Relaxed point defects in Mg2B2O5 (P-1)

Each is one defect in a periodic cell, named by the atoms that it adds and removes. Nearby atoms may have rearranged, and its site needn't be the most stable one. Unless it was free, the lattice is the bulk crystal's, which may come from another functional.

B in place of one O atom (B25Mg24O59, charge +2, atomic moments summing to 0.6 μB), loosely relaxed in r2SCAN:
108
Lattice="-3.3863 3.8636 8.9073 -9.1029 -6.1655 -0.001 6.1764 -2.2853 8.9161" pbc="T T T"
Mg -5.303 -4.031 0.851
B -2.061 -1.131 1.491
O -8.479 -5.932 1.593
O -6.889 -3.741 2.23
O -3.798 -3.803 2.291
O -4.456 -1.528 2.688
O -1.317 -1.532 2.652
Mg -6.825 -5.562 2.844
Mg -0.959 0.448 3.096
B -7.095 -2.76 3.175
B -4 -2.777 3.181
B -0.892 -2.777 3.189
O -2.429 0.542 4.412
O -5.804 -5.982 4.533
O -6.905 -2.962 4.488
O -3.828 -2.893 4.507
O -0.704 -2.847 4.519
O 0.902 -0.156 4.688
B 2.208 -0.734 4.918
B -2.266 0.479 5.746
B -5.248 -5.775 5.846
Mg -8.466 -2.853 5.773
Mg -2.314 -2.767 5.772
Mg -5.387 -2.743 5.757
Mg 0.672 -2.887 5.888
B 0.984 0.102 6.13
O -4.566 -6.912 6.246
O -4.946 -0.729 6.24
O -1.843 -0.757 6.289
O -5.319 -4.644 6.549
O -8.411 -4.809 6.605
O -2.224 -4.649 6.618
O -2.463 1.519 6.614
O 2.239 -2.355 7.141
O -10.006 -2.483 7.295
O -6.942 -2.488 7.276
O -0.738 -2.459 7.338
O -3.857 -2.448 7.287
B 1.905 -1.017 7.26
B -7.327 -1.184 7.386
B -4.23 -1.149 7.405
B -3.92 -7.319 7.455
B -1.118 -1.156 7.455
Mg -6.892 -4.352 8.014
Mg -0.706 -4.362 8.038
Mg -3.774 -4.329 7.989
Mg -4.036 1.783 7.987
Mg -0.909 1.779 7.985
O -0.703 -6.467 8.446
O -7.141 -0.313 8.413
O -4.043 -0.285 8.437
O 2.194 -0.262 8.388
O -3.797 -6.424 8.459
O -0.966 -0.293 8.511
O -8.488 -4.281 9.393
O -5.347 -4.3 9.376
O -2.263 -4.243 9.414
O 0.858 -4.235 9.39
O -5.632 1.873 9.366
O -2.534 1.895 9.36
Mg -5.393 -6.393 9.819
Mg -2.299 -6.307 9.809
Mg -5.612 -0.222 9.8
Mg 0.643 -0.234 9.801
Mg -2.55 -0.216 9.856
B -2.352 2.811 10.322
B -8.291 -3.406 10.407
B -5.155 -3.438 10.408
B 1.015 -3.38 10.439
B -2.076 -3.381 10.451
O -8.639 -2.083 10.505
O -5.553 -2.14 10.506
O 3.715 -2.125 10.519
O -2.445 -2.081 10.568
O 0.604 -2.09 10.563
O -3.822 -6.121 11.229
O -4.091 0.056 11.222
O 2.158 0.08 11.205
O -1.51 2.486 11.427
O -0.966 0.176 11.479
O -7.608 -3.82 11.593
O -4.461 -3.841 11.59
O -1.389 -3.801 11.637
Mg -7.015 -1.831 11.92
B -7.138 -5.072 12.099
B -4.007 -5.086 12.105
Mg -4.027 -1.807 12.089
Mg -0.939 -1.787 12.101
Mg 2.173 -1.787 12.094
B -1.137 1.34 12.091
O -5.668 -1.759 13.319
O 0.584 -1.664 13.337
O -3.802 -5.19 13.427
O -2.514 -1.666 13.35
O 2.138 1.009 13.43
O -0.986 1.678 13.489
B -5.448 -1.824 14.647
Mg -5.39 -5.08 14.659
B -2.325 -1.83 14.667
B 0.77 -1.772 14.658
Mg 0.649 1.108 14.76
O -1.851 -3.076 15.125
O -4.974 -3.067 15.156
O 0.566 -0.737 15.54
O -2.525 -0.825 15.582
B -4.246 -3.476 16.318
O 2.14 1.407 16.272
Mg -0.98 -0.436 16.906

B in place of one O atom (B25Mg24O59, charge +4, atomic moments summing to 0.5 μB), loosely relaxed in r2SCAN:
108
Lattice="-3.3863 3.8636 8.9073 -9.1029 -6.1655 -0.001 6.1764 -2.2853 8.9161" pbc="T T T"
Mg -5.372 -4.109 0.909
B -2.182 -1.141 1.188
O -8.475 -6.028 1.542
O -3.816 -3.811 2.221
O -6.93 -3.826 2.279
O -1.545 -1.313 2.424
O -4.406 -1.521 2.625
Mg -6.979 -5.718 2.998
B -1.051 -2.581 3.038
B -4.04 -2.802 3.118
B -7.147 -2.819 3.18
Mg -0.896 0.471 3.269
O -8.5 -5.535 4.397
O -3.951 -2.967 4.444
O -0.872 -2.568 4.368
O -2.528 0.453 4.407
O -6.956 -2.954 4.506
O -6.316 -5.876 5.012
B -7.644 -5.556 5.38
Mg 0.768 -2.916 5.433
Mg -8.526 -2.532 5.624
Mg -5.421 -2.773 5.746
Mg -2.454 -2.735 5.658
B -2.256 0.416 5.732
B -5.352 -5.788 6.029
O -4.617 -6.928 6.239
O -4.937 -0.803 6.211
O -1.904 -0.841 6.317
O -2.129 -4.554 6.596
O -2.335 1.486 6.584
O -5.269 -4.65 6.725
O 0.449 -1.451 6.688
O -7.909 -5.301 6.762
O -9.956 -2.447 7.231
O -7.052 -2.448 7.154
B -0.906 -1.22 7.248
O -3.87 -2.502 7.266
B -7.386 -1.142 7.325
B -3.894 -7.341 7.42
B -4.2 -1.197 7.373
O 2.725 -2.627 7.473
B 0.895 -0.379 7.506
Mg -3.989 1.735 7.892
Mg -3.718 -4.332 7.988
Mg -0.695 -4.43 8.051
Mg -6.798 -4.116 8.064
Mg -0.946 1.898 8.052
O -0.446 -0.173 8.236
O -0.709 -6.482 8.444
O -7.205 -0.36 8.405
O -4.013 -0.331 8.405
O -3.833 -6.454 8.457
B 2.669 -1.88 8.533
O 2 -0.618 8.531
O -5.628 1.736 9.219
O -2.493 1.816 9.343
O -5.355 -4.275 9.397
O -2.265 -4.291 9.4
O 0.828 -4.271 9.369
O -8.409 -4.244 9.393
Mg -5.638 -0.251 9.739
Mg -2.297 -6.409 9.82
O 3.38 -2.145 9.792
Mg -5.34 -6.208 9.912
Mg -2.627 -0.233 9.873
Mg 0.561 -0.209 10.045
B -5.159 -3.418 10.438
B -2.136 -3.429 10.447
B 0.98 -3.419 10.418
B -2.372 2.707 10.365
B -8.287 -3.428 10.484
O -5.56 -2.123 10.515
O -2.536 -2.128 10.553
O 0.541 -2.139 10.552
O -8.712 -2.14 10.657
O -3.898 -6.169 11.236
O 2.175 0.036 11.249
O -1.03 0.06 11.199
O -4.185 0.2 11.154
O -4.484 -3.852 11.596
O -1.475 -3.857 11.641
O -7.583 -3.847 11.646
O -1.69 2.322 11.561
Mg -7.006 -1.794 11.925
Mg -4.089 -1.728 12.049
B -4.054 -5.106 12.105
Mg -1.029 -1.831 12.067
B -1.178 1.109 12.073
B -7.116 -5.098 12.153
Mg 2.029 -1.83 12.202
O 0.454 -1.808 13.317
O -5.67 -1.684 13.316
O -2.602 -1.512 13.314
O -3.856 -5.19 13.419
O -0.93 1.064 13.393
O 2.164 0.959 13.464
B 0.755 -1.863 14.621
B -5.409 -1.758 14.633
B -2.376 -1.685 14.623
Mg -5.404 -5.083 14.679
Mg 0.585 1.062 14.693
O -4.943 -3.008 15.129
O -1.865 -2.922 15.072
O 0.644 -0.817 15.476
O -2.57 -0.68 15.539
O 2.249 1.413 16.231
B -4.239 -3.448 16.287
Mg -0.966 -0.661 16.81

B in place of one O atom (B25Mg24O59, charge -2, atomic moments summing to 0.5 μB), loosely relaxed in r2SCAN:
108
Lattice="-3.3863 3.8636 8.9073 -9.1029 -6.1655 -0.001 6.1764 -2.2853 8.9161" pbc="T T T"
Mg -5.366 -4.123 0.941
B -2.032 -1.146 1.521
O -8.433 -6.016 1.607
O -6.92 -3.806 2.302
O -3.801 -3.816 2.307
O -4.436 -1.546 2.653
O -1.32 -1.547 2.692
Mg -0.955 0.509 3.129
B -7.106 -2.774 3.179
B -3.969 -2.78 3.184
B -0.855 -2.787 3.206
Mg -6.931 -5.681 3.278
O -8.607 -5.25 4.293
O -5.343 -5.528 4.388
O -2.523 0.54 4.406
O -0.643 -2.861 4.524
O -6.888 -2.795 4.5
O -3.741 -2.821 4.501
B -8.24 -5.495 5.59
Mg -5.352 -2.903 5.745
Mg -8.506 -2.749 5.732
B -2.285 0.478 5.725
B -5.58 -5.849 5.769
Mg -2.238 -2.771 5.772
Mg 0.905 -2.67 5.807
B 1.9 -0.492 5.985
O -4.513 -6.918 6.194
O -4.948 -0.799 6.245
O -1.82 -0.76 6.234
O -2.22 -4.63 6.602
O -8.593 -4.546 6.579
O -2.475 1.506 6.607
O -5.388 -4.669 6.654
O -6.964 -2.472 7.315
O -3.807 -2.483 7.314
O -10.082 -2.439 7.335
O -0.683 -2.441 7.301
B -3.937 -7.329 7.38
O 2.56 -2.53 7.438
B -7.345 -1.187 7.412
B -4.229 -1.201 7.405
B 2.171 -1.2 7.414
B -1.074 -1.142 7.389
Mg -6.952 -4.484 7.902
Mg -3.855 -4.431 7.932
Mg -0.688 -4.347 7.981
Mg -4.018 1.796 7.99
Mg -0.909 1.814 7.977
O -7.166 -0.301 8.439
O -4.057 -0.318 8.433
O -0.945 -0.287 8.436
O -3.811 -6.486 8.465
O -0.712 -6.422 8.454
O 2.169 -0.392 8.566
O -8.496 -4.326 9.388
O -5.412 -4.3 9.383
O -2.287 -4.289 9.366
O 0.833 -4.304 9.386
O -5.586 1.834 9.408
O -2.486 1.85 9.4
Mg -5.411 -6.395 9.821
Mg -2.302 -6.393 9.846
Mg 0.604 -0.255 9.807
Mg -5.636 -0.24 9.832
Mg -2.518 -0.232 9.808
B -8.299 -3.442 10.402
B -5.222 -3.412 10.384
B -2.118 -3.421 10.395
B 1.009 -3.433 10.412
B -2.317 2.725 10.434
O -8.7 -2.154 10.486
O 0.584 -2.152 10.532
O -5.61 -2.117 10.49
O -2.502 -2.123 10.503
O 3.742 -2.141 10.541
O -3.897 -6.074 11.213
O -4.073 0.049 11.219
O -0.982 0.038 11.179
O 2.117 0.032 11.247
O -4.485 -3.798 11.547
O -7.589 -3.847 11.58
O -1.419 -3.831 11.568
O -1.638 2.301 11.624
B -7.154 -5.09 12.113
B -4.061 -5.034 12.091
Mg -7.207 -1.819 12.132
Mg -4.062 -1.821 12.054
Mg -0.953 -1.82 12.064
Mg 2.138 -1.827 12.073
B -1.155 1.044 12.097
O -2.536 -1.75 13.308
O 0.565 -1.785 13.318
O -5.612 -1.724 13.298
O -3.885 -5.057 13.417
O -0.926 0.888 13.405
O 2.152 1 13.435
B -5.451 -1.803 14.627
B -2.33 -1.792 14.634
B 0.785 -1.84 14.642
Mg -5.439 -5.05 14.704
Mg 0.566 1.157 14.714
O -4.964 -3.026 15.154
O -1.886 -3.034 15.167
O -2.49 -0.752 15.509
O 0.634 -0.801 15.518
B -4.284 -3.433 16.333
O 2.207 1.393 16.253
Mg -0.939 -0.52 16.912

B in place of one Mg atom (B25Mg23O60, charge +1), loosely relaxed in r2SCAN:
108
Lattice="-3.3863 3.8636 8.9073 -9.1029 -6.1655 -0.001 6.1764 -2.2853 8.9161" pbc="T T T"
Mg -5.316 -4.084 0.885
B -2.074 -1.141 1.48
O -8.442 -6.007 1.565
O -6.886 -3.826 2.324
O -3.798 -3.811 2.323
O -1.365 -1.551 2.652
O -4.452 -1.534 2.677
Mg -6.829 -5.739 3.066
Mg -0.923 0.407 3.069
B -7.224 -2.836 3.153
B -4.024 -2.784 3.199
B -0.894 -2.783 3.18
O -8.462 -5.601 4.27
O -5.402 -5.578 4.418
O -2.444 0.585 4.374
O -3.911 -2.871 4.537
O -0.71 -2.84 4.508
O -7.304 -3.086 4.558
B -8.519 -3.479 5.109
B 0.836 0.51 5.589
B -5.177 -5.658 5.741
B -2.284 0.487 5.704
Mg -2.307 -2.778 5.758
Mg 0.828 -2.802 5.76
Mg -5.421 -2.752 5.863
O -4.715 -6.899 6.239
O -8.479 -4.395 6.235
O -1.824 -0.751 6.216
O -4.88 -0.734 6.23
O 1.225 -0.622 6.25
O -5.363 -4.635 6.636
O -2.233 -4.637 6.643
O -2.471 1.51 6.595
O -3.797 -2.45 7.312
O -0.703 -2.432 7.303
O 2.33 -2.39 7.272
B -4.02 -7.315 7.414
O -10.228 -2.468 7.449
O -6.752 -2.42 7.39
B -7.281 -1.173 7.396
B -4.205 -1.158 7.414
B -1.103 -1.141 7.385
B 1.971 -1.097 7.402
Mg -3.768 -4.343 8.013
Mg -0.665 -4.34 7.991
Mg -4.054 1.787 7.99
Mg -0.98 1.858 8.032
Mg -6.818 -4.257 8.066
O -3.832 -6.446 8.447
O -0.909 -0.241 8.396
O 2.168 -0.222 8.422
O -0.698 -6.4 8.457
O -7.17 -0.296 8.455
O -4.05 -0.301 8.456
O -8.46 -4.271 9.335
O -2.251 -4.301 9.427
O 0.84 -4.272 9.395
O -2.537 1.834 9.386
O -5.633 1.861 9.361
O -5.302 -4.31 9.485
Mg -5.405 -6.39 9.83
Mg -2.272 -6.413 9.778
Mg -5.639 -0.258 9.83
Mg -2.521 -0.236 9.831
Mg 0.592 -0.215 9.834
B -8.297 -3.419 10.393
B -2.079 -3.42 10.439
B 1.016 -3.406 10.423
B -2.344 2.725 10.388
B -5.153 -3.455 10.529
O -8.699 -2.13 10.513
O 0.606 -2.116 10.531
O 3.728 -2.121 10.499
O -5.535 -2.167 10.622
O -2.462 -2.135 10.552
O -4.075 0.05 11.214
O -0.961 0.074 11.208
O 2.156 0.064 11.22
O -3.792 -6.128 11.256
O -7.611 -3.837 11.575
O -1.619 2.337 11.555
O -1.406 -3.861 11.652
O -4.466 -3.9 11.75
B -7.113 -5.065 12.099
B -3.926 -5.117 12.125
Mg -7.163 -1.808 12.097
Mg -4.045 -1.771 12.134
Mg -0.937 -1.772 12.089
Mg 2.165 -1.803 12.072
B -1.153 1.105 12.086
O -5.649 -1.704 13.344
O -2.501 -1.714 13.333
O 0.599 -1.716 13.318
O -0.959 1.056 13.413
O 2.237 1.051 13.421
O -3.545 -5.289 13.497
B 0.792 -1.792 14.645
Mg 0.589 1.106 14.647
B -5.423 -1.797 14.662
B -2.271 -1.828 14.66
Mg -5.431 -5.037 14.8
O -4.933 -3.035 15.145
O -1.72 -3.023 15.13
O -2.505 -0.784 15.535
O 0.591 -0.756 15.519
O 2.073 1.417 16.221
B -4.284 -3.444 16.363
Mg -0.976 -0.49 16.895
